Relaxed crystal structures

Sc3MgPtP5 (R3m), relaxed in r2SCAN+rVV10:
{"group": "R3m", "cell": {"a": 3.739, "c": 45.251}, "sites": [["Sc", "3a", 0, 0, 0], ["Sc", "3a", 0, 0, 0.0714], ["Sc", "3a", 0, 0, 0.4714], ["Mg", "3a", 0, 0, 0.2708], ["Pt", "3a", 0, 0, 0.5344], ["P", "3a", 0, 0, 0.1762], ["P", "3a", 0, 0, 0.3702], ["P", "3a", 0, 0, 0.6343], ["P", "3a", 0, 0, 0.7727], ["P", "3a", 0, 0, 0.894]]}

Sc3MgPtP5 (Cm), relaxed in r2SCAN+rVV10:
{"group": "Cm", "cell": {"a": 12.311, "b": 3.76, "c": 8.818, "beta": 118.5}, "sites": [["Pt", "2a", 0, 0, 0], ["Mg", "2a", 0.1978, 0, 0.7864], ["Sc", "2a", 0.4028, 0, 0.6014], ["Sc", "2a", 0.6061, 0, 0.3934], ["Sc", "2a", 0.8122, 0, 0.1881], ["P", "2a", 0.1995, 0, 0.2766], ["P", "2a", 0.8092, 0, 0.7115], ["P", "2a", 0.4112, 0, 0.0804], ["P", "2a", 0.5885, 0, 0.9135], ["P", "2a", 0.0028, 0, 0.4939]]}

Sc3MgPtP5 (R3m), relaxed in r2SCAN+rVV10:
{"group": "R3m", "cell": {"a": 3.754, "c": 44.411}, "sites": [["Pt", "3a", 0, 0, 0], ["P", "3a", 0, 0, 0.6937], ["Mg", "3a", 0, 0, 0.4059], ["P", "3a", 0, 0, 0.1022], ["Sc", "3a", 0, 0, 0.8026], ["P", "3a", 0, 0, 0.5047], ["Sc", "3a", 0, 0, 0.205], ["P", "3a", 0, 0, 0.9071], ["Sc", "3a", 0, 0, 0.6074], ["P", "3a", 0, 0, 0.3096]]}

Sc3MgPtP5 (R3m), relaxed in r2SCAN+rVV10:
{"group": "R3m", "cell": {"a": 3.812, "c": 131.124}, "sites": [["P", "3a", 0, 0, 0], ["Sc", "3a", 0, 0, 0.6777], ["P", "3a", 0, 0, 0.3563], ["Sc", "3a", 0, 0, 0.0344], ["P", "3a", 0, 0, 0.7127], ["Sc", "3a", 0, 0, 0.3909], ["P", "3a", 0, 0, 0.0691], ["Sc", "3a", 0, 0, 0.7473], ["P", "3a", 0, 0, 0.4255], ["Sc", "3a", 0, 0, 0.1038], ["P", "3a", 0, 0, 0.7819], ["Sc", "3a", 0, 0, 0.4601], ["P", "3a", 0, 0, 0.1384], ["Sc", "3a", 0, 0, 0.8164], ["P", "3a", 0, 0, 0.4947], ["Sc", "3a", 0, 0, 0.1726], ["P", "3a", 0, 0, 0.8512], ["Sc", "3a", 0, 0, 0.5286], ["P", "3a", 0, 0, 0.2082], ["Pt", "3a", 0, 0, 0.5506], ["P", "3a", 0, 0, 0.8916], ["P", "3a", 0, 0, 0.9079], ["Pt", "3a", 0, 0, 0.2489], ["P", "3a", 0, 0, 0.5903], ["P", "3a", 0, 0, 0.6063], ["Mg", "3a", 0, 0, 0.2809], ["Pt", "3a", 0, 0, 0.625], ["Mg", "3a", 0, 0, 0.9693], ["P", "3a", 0, 0, 0.6435], ["Mg", "3a", 0, 0, 0.3224]]}

Sc3MgPtP5 (P3m1), relaxed in r2SCAN+rVV10:
{"group": "P3m1", "cell": {"a": 3.76, "c": 14.721}, "sites": [["Pt", "1a", 0, 0, 0], ["P", "1b", "1/3", "2/3", 0.0781], ["Mg", "1a", 0, 0, 0.201], ["P", "1c", "2/3", "1/3", 0.2929], ["Sc", "1b", "1/3", "2/3", 0.3935], ["P", "1a", 0, 0, 0.5004], ["Sc", "1c", "2/3", "1/3", 0.601], ["P", "1b", "1/3", "2/3", 0.7082], ["Sc", "1a", 0, 0, 0.8054], ["P", "1c", "2/3", "1/3", 0.9226]]}

MgPtP2 (P-3m1), relaxed in r2SCAN+rVV10:
{"group": "P-3m1", "cell": {"a": 3.763, "c": 5.54}, "sites": [["Pt", "1a", 0, 0, 0], ["Mg", "1b", 0, 0, 0.5], ["P", "2d", "1/3", "2/3", 0.2051]]}

Sc3MgPtP5 (P3m1), relaxed in r2SCAN+rVV10:
{"group": "P3m1", "cell": {"a": 3.756, "c": 117.8}, "sites": [["Pt", "1a", 0, 0, 0], ["Pt", "1a", 0, 0, 0.0471], ["Pt", "1a", 0, 0, 0.0941], ["Pt", "1a", 0, 0, 0.1413], ["Pt", "1a", 0, 0, 0.1884], ["Pt", "1a", 0, 0, 0.2355], ["Pt", "1a", 0, 0, 0.2826], ["Pt", "1a", 0, 0, 0.3293], ["Mg", "1a", 0, 0, 0.0235], ["Mg", "1a", 0, 0, 0.0706], ["Mg", "1a", 0, 0, 0.1177], ["Mg", "1a", 0, 0, 0.1648], ["Mg", "1a", 0, 0, 0.2119], ["Mg", "1a", 0, 0, 0.2591], ["Mg", "1a", 0, 0, 0.3062], ["Mg", "1a", 0, 0, 0.3542], ["P", "1b", "1/3", "2/3", 0.0096], ["P", "1b", "1/3", "2/3", 0.0567], ["P", "1b", "1/3", "2/3", 0.1038], ["P", "1b", "1/3", "2/3", 0.1509], ["P", "1b", "1/3", "2/3", 0.1981], ["P", "1b", "1/3", "2/3", 0.2452], ["P", "1b", "1/3", "2/3", 0.2922], ["P", "1b", "1/3", "2/3", 0.3389], ["P", "1c", "2/3", "1/3", 0.0374], ["P", "1c", "2/3", "1/3", 0.0845], ["P", "1c", "2/3", "1/3", 0.1316], ["P", "1c", "2/3", "1/3", 0.1787], ["P", "1c", "2/3", "1/3", 0.2258], ["P", "1c", "2/3", "1/3", 0.273], ["P", "1c", "2/3", "1/3", 0.3199], ["P", "1c", "2/3", "1/3", 0.3657], ["Sc", "1b", "1/3", "2/3", 0.3784], ["Sc", "1c", "2/3", "1/3", 0.4046], ["Sc", "1a", 0, 0, 0.4306], ["Sc", "1b", "1/3", "2/3", 0.4566], ["Sc", "1c", "2/3", "1/3", 0.4825], ["Sc", "1a", 0, 0, 0.5085], ["Sc", "1b", "1/3", "2/3", 0.5345], ["Sc", "1c", "2/3", "1/3", 0.5604], ["Sc", "1a", 0, 0, 0.5864], ["Sc", "1b", "1/3", "2/3", 0.6124], ["Sc", "1c", "2/3", "1/3", 0.6384], ["Sc", "1a", 0, 0, 0.6644], ["Sc", "1b", "1/3", "2/3", 0.6903], ["Sc", "1c", "2/3", "1/3", 0.7163], ["Sc", "1a", 0, 0, 0.7423], ["Sc", "1b", "1/3", "2/3", 0.7683], ["Sc", "1c", "2/3", "1/3", 0.7943], ["Sc", "1a", 0, 0, 0.8202], ["Sc", "1b", "1/3", "2/3", 0.8462], ["Sc", "1c", "2/3", "1/3", 0.8722], ["Sc", "1a", 0, 0, 0.8982], ["Sc", "1b", "1/3", "2/3", 0.924], ["Sc", "1c", "2/3", "1/3", 0.9497], ["Sc", "1a", 0, 0, 0.9752], ["P", "1a", 0, 0, 0.3916], ["P", "1b", "1/3", "2/3", 0.4176], ["P", "1c", "2/3", "1/3", 0.4435], ["P", "1a", 0, 0, 0.4695], ["P", "1b", "1/3", "2/3", 0.4955], ["P", "1c", "2/3", "1/3", 0.5215], ["P", "1a", 0, 0, 0.5475], ["P", "1b", "1/3", "2/3", 0.5734], ["P", "1c", "2/3", "1/3", 0.5994], ["P", "1a", 0, 0, 0.6254], ["P", "1b", "1/3", "2/3", 0.6514], ["P", "1c", "2/3", "1/3", 0.6774], ["P", "1a", 0, 0, 0.7033], ["P", "1b", "1/3", "2/3", 0.7293], ["P", "1c", "2/3", "1/3", 0.7553], ["P", "1a", 0, 0, 0.7813], ["P", "1b", "1/3", "2/3", 0.8072], ["P", "1c", "2/3", "1/3", 0.8332], ["P", "1a", 0, 0, 0.8592], ["P", "1b", "1/3", "2/3", 0.8852], ["P", "1c", "2/3", "1/3", 0.9111], ["P", "1a", 0, 0, 0.9371], ["P", "1b", "1/3", "2/3", 0.9631], ["P", "1c", "2/3", "1/3", 0.9899]]}

Sc3MgPtP5 (P63mc), relaxed in r2SCAN+rVV10:
{"group": "P6_3mc", "cell": {"a": 3.778, "c": 59.184}, "sites": [["P", "2b", "1/3", "2/3", 0.5], ["Mg", "2a", 0, 0, 0.0229], ["P", "2b", "1/3", "2/3", 0.0527], ["Pt", "2a", 0, 0, 0.0719], ["P", "2b", "1/3", "2/3", 0.5886], ["P", "2b", "1/3", "2/3", 0.6254], ["Pt", "2b", "1/3", "2/3", 0.1374], ["Mg", "2b", "1/3", "2/3", 0.6707], ["P", "2b", "1/3", "2/3", 0.1915], ["Sc", "2a", 0, 0, 0.2172], ["P", "2b", "1/3", "2/3", 0.7429], ["Sc", "2b", "1/3", "2/3", 0.2687], ["P", "2a", 0, 0, 0.2943], ["Sc", "2b", "1/3", "2/3", 0.8201], ["P", "2b", "1/3", "2/3", 0.3458], ["Sc", "2a", 0, 0, 0.3715], ["P", "2b", "1/3", "2/3", 0.8973], ["Sc", "2b", "1/3", "2/3", 0.423], ["P", "2a", 0, 0, 0.4487], ["Sc", "2b", "1/3", "2/3", 0.9749]]}

Sc3MgPtP5 (R3m), relaxed in r2SCAN+rVV10:
{"group": "R3m", "cell": {"a": 3.777, "c": 89.425}, "sites": [["P", "3a", 0, 0, 0.3333], ["P", "3a", 0, 0, 0.3567], ["Pt", "3a", 0, 0, 0.0352], ["P", "3a", 0, 0, 0.7149], ["Mg", "3a", 0, 0, 0.0658], ["P", "3a", 0, 0, 0.4196], ["Pt", "3a", 0, 0, 0.0953], ["Mg", "3a", 0, 0, 0.4494], ["P", "3a", 0, 0, 0.1297], ["Sc", "3a", 0, 0, 0.8135], ["P", "3a", 0, 0, 0.4971], ["Sc", "3a", 0, 0, 0.1809], ["P", "3a", 0, 0, 0.8644], ["Sc", "3a", 0, 0, 0.5482], ["P", "3a", 0, 0, 0.2318], ["Sc", "3a", 0, 0, 0.9155], ["P", "3a", 0, 0, 0.5992], ["Sc", "3a", 0, 0, 0.2829], ["P", "3a", 0, 0, 0.9666], ["Sc", "3a", 0, 0, 0.6504]]}

Sc3MgPtP5 (R-3m), relaxed in r2SCAN+rVV10:
{"group": "R-3m", "cell": {"a": 3.764, "c": 177.676}, "sites": [["Pt", "6c", 0, 0, 0.6715], ["P", "6c", 0, 0, 0.0097], ["Mg", "6c", 0, 0, 0.6871], ["P", "6c", 0, 0, 0.3612], ["Sc", "6c", 0, 0, 0.0363], ["P", "6c", 0, 0, 0.7118], ["Sc", "6c", 0, 0, 0.387], ["P", "6c", 0, 0, 0.0623], ["Sc", "6c", 0, 0, 0.7376], ["P", "6c", 0, 0, 0.4128], ["Sc", "6c", 0, 0, 0.0881], ["P", "6c", 0, 0, 0.7634], ["Sc", "6c", 0, 0, 0.4386], ["P", "6c", 0, 0, 0.1139], ["Sc", "6c", 0, 0, 0.7893], ["P", "6c", 0, 0, 0.4643], ["Mg", "6c", 0, 0, 0.1386], ["P", "6c", 0, 0, 0.8152], ["Pt", "6c", 0, 0, 0.155], ["P", "6c", 0, 0, 0.494]]}

Sc3MgPtP5 (P21/m), relaxed in r2SCAN+rVV10:
{"group": "P2_1/m", "cell": {"a": 6.524, "b": 3.762, "c": 14.699, "beta": 90.18}, "sites": [["Pt", "2e", 0.2485, 0.25, 0.0046], ["P", "2e", 0.5904, 0.25, 0.0764], ["P", "2e", 0.077, 0.75, 0.0767], ["Mg", "2e", 0.2487, 0.25, 0.1984], ["Sc", "2e", 0.7487, 0.75, 0.1953], ["P", "2e", 0.9136, 0.25, 0.2924], ["P", "2e", 0.4176, 0.75, 0.2909], ["Sc", "2e", 0.5809, 0.25, 0.3963], ["Sc", "2e", 0.0844, 0.75, 0.3966], ["P", "2e", 0.2494, 0.25, 0.4995]]}

Sc3MgPtP5 (P-3m1), relaxed in r2SCAN+rVV10:
{"group": "P-3m1", "cell": {"a": 3.772, "c": 118.469}, "sites": [["Pt", "2d", "1/3", "2/3", 0.0071], ["P", "2c", 0, 0, 0.0146], ["Mg", "2d", "1/3", "2/3", 0.0304], ["P", "2d", "1/3", "2/3", 0.9584], ["Mg", "2c", 0, 0, 0.0515], ["Pt", "2d", "1/3", "2/3", 0.9325], ["P", "2c", 0, 0, 0.0744], ["Mg", "2d", "1/3", "2/3", 0.9091], ["P", "2d", "1/3", "2/3", 0.1021], ["Sc", "2c", 0, 0, 0.1147], ["Sc", "2d", "1/3", "2/3", 0.1406], ["Sc", "2d", "1/3", "2/3", 0.8335], ["Sc", "2c", 0, 0, 0.1922], ["Sc", "2d", "1/3", "2/3", 0.218], ["Sc", "2d", "1/3", "2/3", 0.7563], ["Sc", "2c", 0, 0, 0.2695], ["Sc", "2d", "1/3", "2/3", 0.2952], ["Sc", "2d", "1/3", "2/3", 0.6791], ["Sc", "2c", 0, 0, 0.3467], ["Sc", "2d", "1/3", "2/3", 0.3725], ["Sc", "2d", "1/3", "2/3", 0.6016], ["P", "2d", "1/3", "2/3", 0.8721], ["P", "2c", 0, 0, 0.1536], ["P", "2d", "1/3", "2/3", 0.1793], ["P", "2d", "1/3", "2/3", 0.7949], ["P", "2c", 0, 0, 0.2308], ["P", "2d", "1/3", "2/3", 0.2566], ["P", "2d", "1/3", "2/3", 0.7177], ["P", "2c", 0, 0, 0.3081], ["P", "2d", "1/3", "2/3", 0.3339], ["P", "2d", "1/3", "2/3", 0.6404], ["P", "2c", 0, 0, 0.3853], ["P", "2d", "1/3", "2/3", 0.411], ["Mg", "2c", 0, 0, 0.4225], ["P", "2d", "1/3", "2/3", 0.5626], ["Pt", "2c", 0, 0, 0.4471], ["P", "2d", "1/3", "2/3", 0.4554], ["P", "2d", "1/3", "2/3", 0.4735], ["Pt", "2d", "1/3", "2/3", 0.5178], ["P", "2c", 0, 0, 0.491]]}

PtP2 (R-3m), relaxed in r2SCAN+rVV10:
{"group": "R-3m", "cell": {"a": 3.761, "c": 12.645}, "sites": [["Pt", "3a", 0, 0, 0], ["P", "6c", 0, 0, 0.4154]]}

Sc3MgPtP5 (Cmcm), relaxed in r2SCAN+rVV10:
{"group": "Cmcm", "cell": {"a": 3.724, "b": 52.389, "c": 3.765}, "sites": [["Sc", "4c", 0, 0.123, 0.25], ["Sc", "4c", 0, 0.2246, 0.25], ["Sc", "4c", 0, 0.3257, 0.25], ["Mg", "4c", 0, 0.4243, 0.25], ["Pt", "4c", 0, 0.5391, 0.25], ["P", "4c", 0, 0.0131, 0.25], ["P", "4c", 0, 0.0693, 0.25], ["P", "4c", 0, 0.1738, 0.25], ["P", "4c", 0, 0.2753, 0.25], ["P", "4c", 0, 0.3764, 0.25]]}
